Relaxed structures: HfZrFe7

In HfZrFe7, every Hf atom was replaced by Sc, Ti or Ta. Each began in the structure of HfZrFe7, and the atoms and the lattice relaxed within its symmetry.

HfZrFe7 (Cm), spin-polarized, relaxed in PBEsol (GPAW):
{"group": "Cm", "cell": {"a": 4.758, "b": 8.244, "c": 6.196, "beta": 104.8}, "sites": [["Fe", "2a", 0.4995, 0.5, 0.999], ["Fe", "4b", 0.1182, 0.1666, 0.3448], ["Fe", "4b", 0.2498, 0.2501, 0.9995], ["Fe", "4b", 0.3828, 0.3323, 0.6558], ["Hf", "2a", 0.4094, 0, 0.7377], ["Zr", "2a", 0.0896, 0.5, 0.2631]]}
